Relaxed structures from a DFT study of an ordered monolayer of the phosphonic acid C6H7O3P (R-PO(OH)2 → RPO3H* + H*, R = phenyl, H* on a surface anion) on bare monoclinic ZrO2(-111)

They can include metastable forms, forms that only their symmetry keeps from distorting, and reference structures, such as a clean host or a free molecule. Many lattices were held, and may come from another functional. Learned potentials proposed many of the starting structures, and made any amorphous part.

A slab (12 C, 14 H, 30 O, 2 P and 12 Zr atoms), relaxed in rev-vdW-DF2 with the first 12 atoms held:
70
Lattice="6.3199 3.705 0 -5.6504 3.705 0 0 0 36" pbc="T T F"
O -3.968 3.232 1
O 5.032 4.147 1.446
O -1.214 4.237 1.537
Zr -2.443 2.347 1.899
O 2.582 4.364 1.926
O 1.8 2.027 2.142
Zr 3.832 2.599 2.155
Zr 0.589 0.353 2.428
Zr 0.657 3.833 2.431
O 0.226 5.848 2.948
O -0.562 2.257 3.149
O -3.377 3.098 3.498
O 3.756 2.933 4.144
O 1.037 3.903 4.527
O 0.249 0.302 4.745
Zr -0.116 5.78 5.092
Zr -0.273 2.297 5.307
O -1.392 4.164 5.298
O -2.238 1.725 5.54
Zr -3.362 3.547 5.512
Zr 2.818 3.847 5.781
O 1.793 1.864 6.085
O 1.664 5.676 6.32
O 4.558 3.012 6.656
O -0.31 2.585 7.395
O -3.047 3.631 7.744
O 2.458 3.705 7.909
Zr 1.414 1.725 8.204
O -0.075 5.125 8.548
Zr 1.975 5.678 8.543
O -5.432 3.812 8.582
Zr 4.533 3.333 8.737
Zr -1.267 3.547 9.01
O -2.32 1.61 9.28
O -2.503 5.455 9.515
O 0.508 2.692 9.817
H -2.452 5.35 10.496
O 1.626 5.51 10.642
H 0.68 2.757 10.788
O 5.053 3.073 10.837
H 3.947 5.187 11.147
O -1.528 3.867 11.168
O -4.66 4.09 11.523
P 0.775 6.493 11.464
H 0.585 1.206 12.019
O -2.208 1.65 12.12
P -1.292 2.926 12.368
O 0.169 2.526 12.537
H 2.2 4.547 13.148
H -3.124 5.154 13.053
C 0.582 5.979 13.172
H 4.595 3.649 13.502
C 1.475 5.076 13.765
C -1.938 3.564 13.913
C -2.87 4.606 13.959
C -0.355 6.658 13.968
H -0.855 2.08 15.059
C -1.588 2.891 15.094
C 1.444 4.877 15.144
H 1.424 2.036 15.177
C -3.483 4.941 15.166
C -0.38 6.449 15.346
H 2.154 4.186 15.605
C 0.523 5.565 15.937
H 4.534 3.27 15.96
C -2.188 3.244 16.302
C -3.147 4.259 16.336
H 0.506 5.406 17.018
H -1.915 2.714 17.218
H -3.636 4.519 17.279

A slab (12 C, 14 H, 30 O, 2 P and 12 Zr atoms), relaxed in rev-vdW-DF2 with the first 12 atoms held:
70
Lattice="6.3199 3.705 0 -5.6504 3.705 0 0 0 36" pbc="T T F"
O -3.968 3.232 1
O 5.032 4.147 1.446
O -1.214 4.237 1.537
Zr -2.443 2.347 1.899
O 2.582 4.364 1.926
O 1.8 2.027 2.142
Zr 3.832 2.599 2.155
Zr 0.589 0.353 2.428
Zr 0.657 3.833 2.431
O 0.226 5.848 2.948
O -0.562 2.257 3.149
O -3.377 3.098 3.498
O 3.752 2.938 4.139
O 1.038 3.889 4.527
O 0.258 0.316 4.748
Zr -0.107 5.772 5.069
Zr -0.269 2.298 5.335
O -1.387 4.16 5.312
O -2.231 1.718 5.523
Zr -3.364 3.529 5.515
Zr 2.799 3.878 5.778
O 1.826 1.858 6.123
O 1.65 5.688 6.296
O 4.552 3.001 6.619
O -0.307 2.59 7.42
O -3.008 3.488 7.766
O 2.526 3.843 7.913
Zr 1.49 1.685 8.21
O -5.417 3.795 8.512
O 0.01 5.113 8.524
Zr 4.561 3.254 8.624
Zr 1.972 5.72 8.698
Zr -1.261 3.605 9.028
O -2.369 5.507 9.273
O -2.233 1.518 9.525
O 0.466 2.518 9.8
H 3.978 5.181 10.499
O -3.457 3.53 10.577
H 0.838 2.808 10.654
O 1.519 5.009 10.727
H 3.011 2.152 10.885
O -0.422 6.678 10.913
O -0.873 4.186 11.095
P 0.147 5.294 11.389
H -0.247 0.255 11.595
O 2.507 2.082 11.762
P -3.719 4.307 11.855
O 0.415 0.829 12.172
H -1.624 2.26 12.429
H 2.053 3.954 13.099
C 0.367 5.305 13.173
C -2.045 2.628 13.365
C -3.044 3.606 13.362
H 4.343 2.917 13.55
C 1.367 4.505 13.745
C -0.522 6.008 13.998
H 1.345 1.171 14.585
H -0.77 1.377 14.558
C -1.543 2.147 14.574
C -3.531 4.105 14.582
C 1.47 4.406 15.133
C -0.402 5.916 15.384
H 2.251 3.781 15.574
C -2.028 2.645 15.784
C -3.022 3.626 15.787
H 4.557 2.765 16.026
C 0.588 5.113 15.953
H -1.626 2.27 16.729
H -3.407 4.018 16.732
H 0.674 5.04 17.04

A slab (6 C, 7 H, 27 O, 1 P and 12 Zr atoms), relaxed in rev-vdW-DF2 with the first 12 atoms held:
53
Lattice="6.3199 3.705 0 -5.6504 3.705 0 0 0 36" pbc="T T F"
O -3.968 3.232 1
O 5.032 4.147 1.446
O -1.214 4.237 1.537
Zr -2.443 2.347 1.899
O 2.582 4.364 1.926
O 1.8 2.027 2.142
Zr 3.832 2.599 2.155
Zr 0.589 0.353 2.428
Zr 0.657 3.833 2.431
O 0.226 5.848 2.948
O -0.562 2.257 3.149
O -3.377 3.098 3.498
O 3.754 2.943 4.138
O 1.04 3.891 4.527
O 0.258 0.316 4.752
Zr -0.114 5.778 5.078
Zr -0.265 2.302 5.33
O -1.39 4.164 5.292
O -2.227 1.723 5.537
Zr -3.36 3.54 5.511
Zr 2.816 3.862 5.775
O 1.823 1.86 6.121
O 1.655 5.679 6.293
O 4.546 3.004 6.629
O -0.286 2.646 7.416
O -3.021 3.493 7.749
O 2.514 3.813 7.937
Zr 1.483 1.694 8.223
O 0.205 0.131 8.526
O -0.013 5.16 8.471
Zr 1.948 5.745 8.565
Zr 4.49 3.258 8.693
Zr -1.2 3.643 9.015
O -2.408 5.405 9.278
O -2.321 1.688 9.541
O 0.483 2.538 9.852
H 4.036 5.168 10.497
H 0.752 2.847 10.735
O 1.523 5.544 10.654
O 5.009 3.178 10.797
O -0.716 4.349 11.098
P 0.107 5.636 11.322
H 2.466 5.308 13.025
C 0.373 5.842 13.087
H 3.971 2.72 13.452
C 1.628 5.601 13.662
C -0.701 6.234 13.9
C 1.807 5.75 15.038
C -0.518 6.383 15.274
H 2.789 5.569 15.479
C 0.736 6.14 15.844
H 4.295 2.984 15.903
H 0.877 6.259 16.92

A slab (6 C, 7 H, 27 O, 1 P and 12 Zr atoms), relaxed in rev-vdW-DF2 with the first 12 atoms held:
53
Lattice="6.3199 3.705 0 -5.6504 3.705 0 0 0 36" pbc="T T F"
O -3.968 3.232 1
O 5.032 4.147 1.446
O -1.214 4.237 1.537
Zr -2.443 2.347 1.899
O 2.582 4.364 1.926
O 1.8 2.027 2.142
Zr 3.832 2.599 2.155
Zr 0.589 0.353 2.428
Zr 0.657 3.833 2.431
O 0.226 5.848 2.948
O -0.562 2.257 3.149
O -3.377 3.098 3.498
O 3.761 2.949 4.15
O 1.047 3.916 4.527
O 0.239 0.289 4.755
Zr -0.117 5.774 5.082
Zr -0.272 2.301 5.303
O -1.4 4.16 5.253
Zr -3.358 3.552 5.509
O -2.232 1.717 5.559
Zr 2.822 3.827 5.811
O 1.786 1.864 6.049
O 1.661 5.665 6.338
O 4.534 2.935 6.684
O -0.228 2.705 7.369
O -3.073 3.741 7.723
O 2.4 3.625 7.966
Zr 1.421 1.743 8.211
Zr 1.954 5.703 8.501
O 0.193 0.119 8.696
O -2.246 1.612 8.655
Zr 4.509 3.302 8.758
O -0.05 5.127 8.764
Zr -1.295 3.457 9.019
O -2.489 5.318 9.637
O 0.499 2.623 9.918
H 3.058 1.898 10.569
O 2.162 5.487 10.585
H 0.25 2.16 10.739
O 4.174 3.895 10.869
O -1.881 2.793 11.006
P 3.537 5.255 11.273
H -4.537 3.097 12.964
C 3.228 5.194 13.042
H 4.586 3.555 13.411
C 2.317 6.098 13.608
C 3.893 4.271 13.86
C 2.081 6.084 14.982
C 3.652 4.259 15.235
H 1.371 6.79 15.419
C 2.75 5.166 15.796
H 4.165 3.533 15.87
H 2.563 5.153 16.872
